Relaxed crystal structures

Cu2CdGeTe4 (I-42m), relaxed in HSE06+D3:
{"group": "I-42m", "cell": {"a": 6.091, "c": 11.795}, "sites": [["Cu", "4d", 0, 0.5, 0.25], ["Cd", "2a", 0, 0, 0], ["Ge", "2b", 0, 0, 0.5], ["Te", "8i", 0.2349, 0.2349, 0.364]]}

CuGaGe2P4 (I-42m), relaxed in HSE06+D3:
{"group": "I-42m", "cell": {"a": 5.293, "c": 10.715}, "sites": [["Ge", "4d", 0, 0.5, 0.25], ["Cu", "2a", 0, 0, 0], ["Ga", "2b", 0, 0, 0.5], ["P", "8i", 0.2572, 0.2572, 0.3788]]}

KCu2PS4 (I-42m), relaxed in HSE06+D3:
{"group": "I-42m", "cell": {"a": 6.132, "c": 8.078}, "sites": [["Cu", "4d", 0, 0.5, 0.25], ["K", "2a", 0, 0, 0], ["P", "2b", 0, 0, 0.5], ["S", "8i", 0.1911, 0.1911, 0.3533]]}

Cu3AsO4 (Cm), no spin, relaxed in HSE06+D3:
{"group": "Cm", "cell": {"a": 6.556, "b": 6.301, "c": 5.305, "beta": 122.27}, "sites": [["Cu", "2a", 0, 0, 0], ["Cu", "4b", 0.014, 0.2083, 0.5685], ["As", "2a", 0.5584, 0, 0.0778], ["O", "2a", 0.2544, 0, 0.8816], ["O", "2a", 0.6474, 0, 0.8309], ["O", "4b", 0.158, 0.2782, 0.2905]]}

Cu3AsS4 (P-43m), relaxed in HSE06+D3:
{"group": "P-43m", "cell": {"a": 5.198}, "sites": [["Cu", "3c", 0, 0.5, 0.5], ["As", "1a", 0, 0, 0], ["S", "4e", 0.245, 0.245, 0.245]]}
